Relaxed structures from a DFT study of RuOCp adsorbed on Ru(10-11)

They can include metastable forms and reference structures, such as a clean host or a free molecule. Learned potentials proposed many of the starting structures, and made any amorphous part.

A slab (C5H5ORu57), relaxed in rev-vdW-DF2 with the first 28 atoms held:
68
Lattice="9.7555 0 0 -4.8777 9.4871 0 0 0 25" pbc="T T F"
Ru 3.493 0 6
Ru 8.371 1.355 6
Ru 3.493 2.711 6
Ru -1.385 4.066 6
Ru 3.493 5.421 6
Ru -1.385 6.777 6
Ru 3.493 8.132 6
Ru 0.866 0 6.343
Ru 5.743 1.355 6.343
Ru 0.866 2.711 6.343
Ru 5.744 4.066 6.343
Ru 0.866 5.421 6.343
Ru 5.744 6.777 6.343
Ru 0.866 8.132 6.343
Ru 7.241 0 8.058
Ru 2.363 1.355 8.058
Ru 7.241 2.711 8.058
Ru 2.363 4.066 8.058
Ru -2.515 5.421 8.058
Ru 2.363 6.777 8.058
Ru -2.515 8.132 8.058
Ru 4.614 0 8.401
Ru -0.264 1.355 8.401
Ru 4.614 2.711 8.401
Ru -0.264 4.066 8.401
Ru 4.614 5.421 8.401
Ru -0.264 6.777 8.401
Ru 4.614 8.132 8.401
Ru 1.23 0.018 10.147
Ru 6.107 1.357 10.148
Ru 1.232 2.711 10.14
Ru 6.1 4.062 10.149
Ru 1.22 5.421 10.145
Ru 1.229 8.136 10.125
Ru 6.09 6.786 10.153
Ru 8.351 0.003 10.477
Ru 3.477 1.369 10.501
Ru 8.35 2.716 10.479
Ru 3.469 4.072 10.495
Ru -1.408 5.43 10.481
Ru 3.467 6.779 10.484
Ru -1.401 8.153 10.486
Ru 0.139 1.357 12.133
Ru 0.138 4.063 12.141
Ru 5.024 5.458 12.129
Ru 0.127 6.784 12.129
Ru 5.006 8.145 12.136
Ru 0.132 9.48 12.177
Ru 5.025 2.729 12.288
Ru 7.251 1.359 12.438
Ru 7.241 4.092 12.431
Ru 2.317 5.469 12.418
Ru -2.533 6.784 12.417
Ru 2.333 8.148 12.412
Ru -2.535 9.425 12.475
Ru 2.334 2.756 12.551
O 3.826 3.194 13.816
Ru 3.823 1.239 14.167
H 0.064 8.087 15.021
H -2.598 8.466 15.364
C -0.406 8.98 15.424
C -1.815 9.183 15.598
C 5.153 0.658 15.908
H 6.228 0.818 15.902
C 2.873 0.989 16.188
H 1.917 1.445 16.433
C 4.164 1.574 16.373
H 4.353 2.581 16.737

A slab (C5H5ORu57), relaxed in rev-vdW-DF2 with the first 28 atoms held:
68
Lattice="9.7555 0 0 -4.8777 9.4871 0 0 0 25" pbc="T T F"
Ru 3.493 0 6
Ru 8.371 1.355 6
Ru 3.493 2.711 6
Ru -1.385 4.066 6
Ru 3.493 5.421 6
Ru -1.385 6.777 6
Ru 3.493 8.132 6
Ru 0.866 0 6.343
Ru 5.743 1.355 6.343
Ru 0.866 2.711 6.343
Ru 5.744 4.066 6.343
Ru 0.866 5.421 6.343
Ru 5.744 6.777 6.343
Ru 0.866 8.132 6.343
Ru 7.241 0 8.058
Ru 2.363 1.355 8.058
Ru 7.241 2.711 8.058
Ru 2.363 4.066 8.058
Ru -2.515 5.421 8.058
Ru 2.363 6.777 8.058
Ru -2.515 8.132 8.058
Ru 4.614 0 8.401
Ru -0.264 1.355 8.401
Ru 4.614 2.711 8.401
Ru -0.264 4.066 8.401
Ru 4.614 5.421 8.401
Ru -0.264 6.777 8.401
Ru 4.614 8.132 8.401
Ru 1.217 0.001 10.149
Ru 1.237 2.715 10.127
Ru 1.234 8.142 10.126
Ru 6.099 1.37 10.152
Ru 6.11 4.064 10.152
Ru 1.213 5.427 10.158
Ru 6.11 6.791 10.154
Ru 8.343 0.014 10.484
Ru 3.465 1.351 10.483
Ru -1.382 2.706 10.473
Ru 3.49 4.084 10.493
Ru -1.406 5.424 10.473
Ru 3.49 6.769 10.495
Ru -1.385 8.144 10.474
Ru 5.02 0.003 12.137
Ru 0.145 1.366 12.139
Ru 4.974 2.688 12.138
Ru 4.969 8.162 12.141
Ru 0.105 4.07 12.174
Ru 5.002 5.428 12.174
Ru 0.105 6.784 12.175
Ru 7.219 1.381 12.422
Ru 2.333 2.719 12.418
Ru 2.358 5.428 12.424
Ru 2.33 8.133 12.417
Ru -2.54 9.47 12.416
Ru 7.223 4.01 12.524
Ru -2.534 6.841 12.524
O 6.66 5.421 13.879
Ru -1.054 5.437 14.144
H 1.818 5.006 14.989
C 0.822 5.222 15.379
H 0.753 7.472 15.374
C 0.271 6.526 15.606
H 0.008 3.164 15.781
C -0.121 4.242 15.83
C -1.022 6.354 16.181
C -1.26 4.942 16.316
H -1.716 7.148 16.445
H -2.181 4.487 16.674

A slab (C5H5ORu57), relaxed in rev-vdW-DF2 with the first 28 atoms held:
68
Lattice="9.7555 0 0 -4.8777 9.4871 0 0 0 25" pbc="T T F"
Ru 3.493 0 6
Ru 8.371 1.355 6
Ru 3.493 2.711 6
Ru -1.385 4.066 6
Ru 3.493 5.421 6
Ru -1.385 6.777 6
Ru 3.493 8.132 6
Ru 0.866 0 6.343
Ru 5.743 1.355 6.343
Ru 0.866 2.711 6.343
Ru 5.744 4.066 6.343
Ru 0.866 5.421 6.343
Ru 5.744 6.777 6.343
Ru 0.866 8.132 6.343
Ru 7.241 0 8.058
Ru 2.363 1.355 8.058
Ru 7.241 2.711 8.058
Ru 2.363 4.066 8.058
Ru -2.515 5.421 8.058
Ru 2.363 6.777 8.058
Ru -2.515 8.132 8.058
Ru 4.614 0 8.401
Ru -0.264 1.355 8.401
Ru 4.614 2.711 8.401
Ru -0.264 4.066 8.401
Ru 4.614 5.421 8.401
Ru -0.264 6.777 8.401
Ru 4.614 8.132 8.401
Ru 1.233 0.005 10.145
Ru 6.112 1.365 10.142
Ru 1.219 2.714 10.143
Ru 6.084 4.068 10.146
Ru 1.21 5.431 10.145
Ru 6.099 6.789 10.145
Ru 1.234 8.134 10.139
Ru 8.361 0.004 10.512
Ru 3.467 1.364 10.476
Ru 8.357 2.703 10.496
Ru 3.47 4.078 10.488
Ru -1.409 5.421 10.486
Ru 3.481 6.795 10.494
Ru -1.409 8.133 10.476
Ru 5.014 0.002 12.126
Ru 4.994 2.716 12.142
Ru 0.124 4.07 12.145
Ru 5.004 5.431 12.144
Ru 0.12 6.779 12.138
Ru 0.134 1.375 12.246
Ru 5.015 8.13 12.252
Ru 2.453 0.008 12.45
Ru 2.365 2.769 12.425
Ru 7.2 4.073 12.417
Ru 2.326 5.424 12.418
Ru -2.509 6.734 12.425
Ru 7.2 1.426 12.458
Ru 2.323 8.069 12.46
O 0.799 0.018 13.695
Ru 8.582 0 14.171
H 6.062 1.194 15.204
H 1.391 7.979 15.269
C 6.935 0.631 15.524
C 2.167 8.684 15.557
C 8.155 1.183 16.036
H 8.39 2.24 16.123
C 3.456 8.352 16.087
H 3.854 7.349 16.218
C 9.012 0.092 16.37
H 0.286 0.179 16.711

A slab (C5H5ORu57), relaxed in rev-vdW-DF2 with the first 28 atoms held:
68
Lattice="9.7555 0 0 -4.8777 9.4871 0 0 0 25" pbc="T T F"
Ru 3.493 0 6
Ru 8.371 1.355 6
Ru 3.493 2.711 6
Ru -1.385 4.066 6
Ru 3.493 5.421 6
Ru -1.385 6.777 6
Ru 3.493 8.132 6
Ru 0.866 0 6.343
Ru 5.743 1.355 6.343
Ru 0.866 2.711 6.343
Ru 5.744 4.066 6.343
Ru 0.866 5.421 6.343
Ru 5.744 6.777 6.343
Ru 0.866 8.132 6.343
Ru 7.241 0 8.058
Ru 2.363 1.355 8.058
Ru 7.241 2.711 8.058
Ru 2.363 4.066 8.058
Ru -2.515 5.421 8.058
Ru 2.363 6.777 8.058
Ru -2.515 8.132 8.058
Ru 4.614 0 8.401
Ru -0.264 1.355 8.401
Ru 4.614 2.711 8.401
Ru -0.264 4.066 8.401
Ru 4.614 5.421 8.401
Ru -0.264 6.777 8.401
Ru 4.614 8.132 8.401
Ru 1.217 0 10.149
Ru 1.237 2.715 10.127
Ru 1.235 8.142 10.126
Ru 6.098 1.37 10.151
Ru 6.109 4.065 10.153
Ru 1.213 5.427 10.157
Ru 6.11 6.791 10.155
Ru 8.343 0.014 10.484
Ru 3.465 1.351 10.483
Ru -1.383 2.707 10.473
Ru 3.489 4.084 10.494
Ru -1.407 5.424 10.473
Ru 3.489 6.77 10.495
Ru -1.385 8.145 10.473
Ru 5.02 0.004 12.136
Ru 0.145 1.366 12.139
Ru 4.974 2.689 12.138
Ru 4.97 8.162 12.142
Ru 0.104 4.068 12.172
Ru 5 5.429 12.173
Ru 0.105 6.785 12.173
Ru 7.219 1.382 12.422
Ru 2.334 2.719 12.419
Ru 2.355 5.427 12.425
Ru 2.329 8.135 12.417
Ru -2.54 9.469 12.417
Ru 7.222 4.013 12.525
Ru -2.534 6.839 12.526
O 6.673 5.423 13.886
Ru -1.043 5.433 14.142
H 1.873 5.283 14.964
C 0.859 5.36 15.359
H 0.541 7.584 15.482
H 0.28 3.203 15.64
C 0.17 6.579 15.665
C 0.034 4.256 15.751
C -1.09 6.229 16.229
C -1.173 4.793 16.281
H -1.87 6.923 16.532
H -2.032 4.22 16.622

A slab (C5H5ORu57), relaxed in rev-vdW-DF2 with the first 28 atoms held:
68
Lattice="9.7555 0 0 -4.8777 9.4871 0 0 0 25" pbc="T T F"
Ru 3.493 0 6
Ru 8.371 1.355 6
Ru 3.493 2.711 6
Ru -1.385 4.066 6
Ru 3.493 5.421 6
Ru -1.385 6.777 6
Ru 3.493 8.132 6
Ru 0.866 0 6.343
Ru 5.743 1.355 6.343
Ru 0.866 2.711 6.343
Ru 5.744 4.066 6.343
Ru 0.866 5.421 6.343
Ru 5.744 6.777 6.343
Ru 0.866 8.132 6.343
Ru 7.241 0 8.058
Ru 2.363 1.355 8.058
Ru 7.241 2.711 8.058
Ru 2.363 4.066 8.058
Ru -2.515 5.421 8.058
Ru 2.363 6.777 8.058
Ru -2.515 8.132 8.058
Ru 4.614 0 8.401
Ru -0.264 1.355 8.401
Ru 4.614 2.711 8.401
Ru -0.264 4.066 8.401
Ru 4.614 5.421 8.401
Ru -0.264 6.777 8.401
Ru 4.614 8.132 8.401
Ru 1.232 0.014 10.141
Ru 6.106 1.366 10.146
Ru 1.231 2.707 10.146
Ru 6.106 4.075 10.124
Ru 6.1 6.791 10.146
Ru 1.224 8.151 10.149
Ru 1.211 5.429 10.152
Ru 8.349 0.007 10.479
Ru 3.479 1.349 10.503
Ru 8.35 2.719 10.478
Ru 3.474 4.055 10.486
Ru -1.411 5.428 10.482
Ru 3.473 6.781 10.48
Ru -1.411 8.134 10.493
Ru 0.137 1.363 12.134
Ru 0.128 4.065 12.138
Ru 5.003 5.425 12.126
Ru 0.147 6.753 12.126
Ru 5.021 8.144 12.139
Ru 5.006 2.73 12.175
Ru 0.146 9.476 12.291
Ru 7.246 1.363 12.438
Ru 7.21 4.059 12.413
Ru 2.343 5.43 12.415
Ru -2.557 6.735 12.42
Ru 2.367 8.121 12.43
Ru 2.343 2.786 12.474
Ru -2.542 9.463 12.551
O -1.052 9.016 13.82
Ru 3.825 1.483 14.168
H 4.923 4.134 15.016
C 4.465 3.236 15.423
H 2.266 3.726 15.374
C 3.059 3.018 15.604
H 6.238 1.931 15.891
C 5.161 2.078 15.903
C 2.886 1.722 16.195
C 4.185 1.152 16.373
H 1.938 1.256 16.446
H 4.39 0.148 16.736
